Relaxed structures from a DFT study of a stack of amorphous ZrO2 between TiN(001) electrodes

They can include metastable forms and reference structures, such as a clean host or a free molecule. Learned potentials proposed many of the starting structures, and made any amorphous part.

A periodic cell (N65O104Ti65Zr52), relaxed in r2SCAN:
286
Lattice="10.79 0 0 0 10.79 0 -0.0182 1.309 27.4217" pbc="T T T"
N 3.298 1.685 0.027
Ti 9.577 2.944 0.028
Ti 2.826 3.758 0.041
Ti 6.994 4.623 0.022
Ti 4.518 6.236 0.043
Ti 3.71 10.434 0.043
N 5.778 0.026 0.093
Ti 7.805 0.394 0.083
Ti 1.301 1.27 0.076
Ti 5.295 2.068 0.062
N 0.804 3.337 0.061
Ti 0.415 5.396 0.058
N 2.45 5.82 0.096
N 6.603 6.646 0.069
Ti 8.66 7.05 0.061
Ti 2.059 7.922 0.092
Ti 6.153 8.709 0.105
Ti 10.402 9.562 0.077
N 1.634 9.987 0.126
N 7.855 0.431 2.137
Ti 9.94 0.853 2.079
N 5.359 2.098 2.137
Ti 7.432 2.498 2.083
N 9.51 2.92 2.106
N 2.87 3.752 2.129
Ti 4.944 4.178 2.111
N 7.018 4.577 2.093
Ti 9.085 4.981 2.086
N 0.378 5.41 2.136
N 4.527 6.242 2.138
N 8.683 7.065 2.122
Ti 10.773 7.491 2.142
Ti 4.109 8.322 2.145
Ti 8.26 9.152 2.108
N 10.344 9.563 2.146
N 1.219 1.268 2.158
Ti 3.292 1.677 2.158
Ti 0.795 3.338 2.163
Ti 2.459 5.822 2.175
Ti 6.602 6.64 2.159
N 2.042 7.905 2.165
N 6.189 8.731 2.158
Ti 1.625 9.985 2.193
N 3.704 10.399 2.159
Ti 5.778 10.821 2.171
Ti 7.868 0.432 4.244
N 7.438 2.505 4.219
Ti 9.505 2.917 4.241
N 4.946 4.167 4.241
Ti 7.022 4.575 4.216
N 9.093 4.994 4.237
Ti 0.365 5.405 4.242
N 6.606 6.656 4.243
Ti 8.687 7.068 4.231
N 8.271 9.145 4.247
N 9.927 0.847 4.258
Ti 1.198 1.267 4.269
N 3.287 1.68 4.273
Ti 5.366 2.098 4.258
N 0.79 3.339 4.27
Ti 2.876 3.751 4.265
N 2.454 5.831 4.26
Ti 4.53 6.244 4.258
N 10.754 7.487 4.253
Ti 2.047 7.904 4.256
N 4.117 8.32 4.269
Ti 6.193 8.736 4.25
Ti 10.335 9.568 4.264
N 1.628 9.977 4.282
Ti 3.705 10.395 4.292
N 5.781 10.806 4.27
Ti 7.44 2.501 6.34
N 7.019 4.579 6.332
Ti 2.442 5.846 6.348
Ti 6.615 6.666 6.325
N 7.859 0.425 6.38
Ti 9.931 0.842 6.436
N 1.206 1.264 6.365
Ti 3.277 1.667 6.408
N 5.366 2.091 6.371
N 9.508 2.923 6.369
Ti 0.791 3.354 6.381
N 2.867 3.765 6.359
Ti 4.948 4.171 6.378
Ti 9.084 5.001 6.378
N 0.372 5.415 6.372
N 4.532 6.251 6.366
N 8.684 7.071 6.359
Ti 10.753 7.497 6.352
N 2.045 7.908 6.409
Ti 4.13 8.322 6.388
N 6.196 8.734 6.385
Ti 8.265 9.128 6.369
N 10.343 9.56 6.391
Ti 1.627 9.972 6.384
N 3.708 10.386 6.383
Ti 5.792 10.809 6.375
Ti 1.131 1.267 8.417
Ti 5.45 2.069 8.427
N 7.434 2.49 8.437
Ti 2.863 3.848 8.395
Ti 7.017 4.589 8.422
Ti 0.354 5.476 8.442
N 6.612 6.667 8.396
Ti 8.65 7.08 8.446
Ti 3.721 10.291 8.427
Ti 7.863 0.405 8.46
N 3.276 1.65 8.46
Ti 9.445 2.925 8.465
N 0.806 3.383 8.513
N 4.938 4.183 8.518
N 9.076 5.007 8.541
N 2.448 5.843 8.467
Ti 4.533 6.327 8.451
N 10.765 7.481 8.488
N 4.144 8.319 8.544
Ti 6.233 8.726 8.484
N 8.271 9.117 8.493
Ti 10.362 9.491 8.465
N 1.623 9.986 8.504
N 5.803 10.813 8.541
N 9.909 0.829 8.63
Ti 2.046 7.879 8.558
O 2.982 3.589 10.447
O 6.941 4.511 10.408
O 9.588 2.974 10.491
O 4.6 6.335 10.53
O 8.621 6.966 10.487
Zr 3.142 1.488 10.579
O 1.092 1.581 10.583
O 5.199 2.092 10.587
O 2.255 7.991 10.59
O 6.247 8.822 10.614
O 10.142 9.469 10.619
O 3.973 10.372 10.639
O 7.926 10.954 10.699
Zr 4.954 4.38 10.792
Zr 0.893 3.827 10.923
Zr 8.835 5.001 10.948
Zr 9.976 0.832 10.951
Zr 5.968 11.05 11.297
Zr 4.253 8.245 11.358
Zr 8.213 8.686 11.43
Zr 0.821 8.603 11.878
O 1.883 4.974 12.265
O 10.304 4.327 12.519
O 0.618 10.52 12.554
O 3.153 1.545 12.655
O 10.086 7.661 12.691
O 9.545 1.598 12.781
O 5.231 4.251 12.825
O 7.851 4.813 12.818
O 5.468 9.77 12.815
O 4.727 7.161 13.045
O 7.482 7.478 13.028
O 2.708 8.853 12.987
O 6.181 1.372 13.094
O 8.424 9.877 13.248
Zr 8.836 3.283 13.732
Zr 6.315 5.943 13.757
Zr 2.348 10.817 13.8
Zr 4.582 2.539 13.854
Zr 1.116 4.762 14.032
Zr 9.778 11.075 14.387
O 2.963 3.701 14.471
Zr 8.996 7.803 14.485
Zr 6.482 10.445 14.488
O 1.777 6.586 14.644
Zr 3.554 7.675 14.712
O 0.982 0.967 14.859
O 10.493 3.326 14.916
O 4.074 11.468 14.863
O 8.068 1.391 14.957
O 10.5 9.242 14.97
O 4.827 5.981 15.201
O 7.805 3.94 15.325
O 10.048 6.089 15.332
O 7.444 6.602 15.49
O 5.118 8.921 15.504
O 2.452 9.505 15.524
O 7.77 9.153 15.583
O 5.244 3.1 15.702
Zr 3.75 4.585 16.185
O 1.597 4.462 16.361
O 6.105 11.254 16.459
O 10.068 11.416 16.544
Zr 7.112 2.371 16.622
Zr 0.318 2.436 16.683
O 3.081 6.96 16.732
Zr 0.633 9.9 16.746
Zr 3.979 10.5 16.692
Zr 8.658 5.214 16.774
Zr 0.994 6.424 16.763
Zr 6.63 8.141 17.019
O 10.568 8.018 17.233
O 1.893 1.087 17.382
O 9.206 3.037 17.446
O 6.917 4.307 17.665
O 10.373 5.398 17.97
O 8.027 6.792 18.007
O 5.069 9.248 18.038
O 3.831 3.91 18.053
O 5.341 6.728 18.102
O 2.375 9.36 18.062
O 4.303 0.96 18.237
O 7.646 9.293 18.422
O 7.479 1.558 18.557
O 0.781 3.043 18.636
Zr 3.605 7.677 18.711
O 10.633 9.888 18.737
Zr 2.864 2.372 18.81
O 1.823 6.5 18.771
Zr 9.314 8.25 18.966
Zr 6.106 10.902 19.035
Zr 6.325 5.373 19.262
Zr 9.145 2.494 19.598
Zr 0.707 5.134 19.756
Zr 1.555 10.165 19.783
O 7.851 4.043 20.169
O 5.209 1.609 20.386
O 9.938 6.554 20.367
O 3.507 9.416 20.44
O 2.431 1.104 20.493
O 10.584 1.07 20.539
O 2.314 3.706 20.466
O 3.933 6.73 20.517
O 5.249 4.3 20.602
O 7.205 6.592 20.685
O 6.111 9.965 20.804
O 9.086 9.072 20.9
O 10.277 3.821 20.951
O 1.191 8.729 21.035
O 8.046 1.62 21.197
O 1.579 6.047 21.549
Zr 3.527 4.929 21.609
Zr 6.3 2.799 21.716
Zr 8.674 5.302 21.652
Zr 1.154 2.36 21.819
Zr 4.203 11.221 21.764
Zr 6.933 8.398 21.884
Zr 3.117 8.045 22.033
Zr 9.321 10.921 21.962
Zr 10.498 7.752 22.142
O 5.285 7.904 22.627
O 5.509 1.44 22.924
O 2.782 1.601 22.864
O 8.353 7.093 22.893
O 7.572 4.019 22.965
O 10.421 1.703 23.09
O 1.871 3.901 23.067
O 4.597 4.01 23.098
O 10.263 5.668 23.141
O 10.444 9.654 23.108
O 3.576 9.757 23.119
O 7.767 10.066 23.089
O 3.442 6.268 23.245
O 1.431 7.802 23.421
Zr 1.472 5.749 23.897
Zr 3.319 2.761 24.53
Zr 4.772 5.728 24.844
Zr 9.089 6.418 24.787
Zr 0.21 8.867 24.94
Zr 10.249 2.14 25.12
Zr 7.286 3.632 25.079
Zr 4.055 9.703 25.112
Zr 7.982 10.347 25.102
O 8.008 1.689 25.207
O 6.932 5.747 25.198
O 9.363 4.137 25.289
O 2.894 4.918 25.335
O 1.37 2.569 25.394
O 5.247 3.526 25.416
O 0.317 6.68 25.448
O 4.462 7.604 25.435
O 8.835 8.434 25.381
O 10.177 10.858 25.433
O 3.737 11.746 25.426
O 2.098 9.308 25.535
O 6.084 10.002 25.458
N 7.4 3.787 27.319
N 4.906 5.504 27.328
N 9.061 6.297 27.308
N 9.946 2.157 27.356
N 10.767 8.802 27.394
N 4.09 9.644 27.416
N 8.222 10.441 27.393
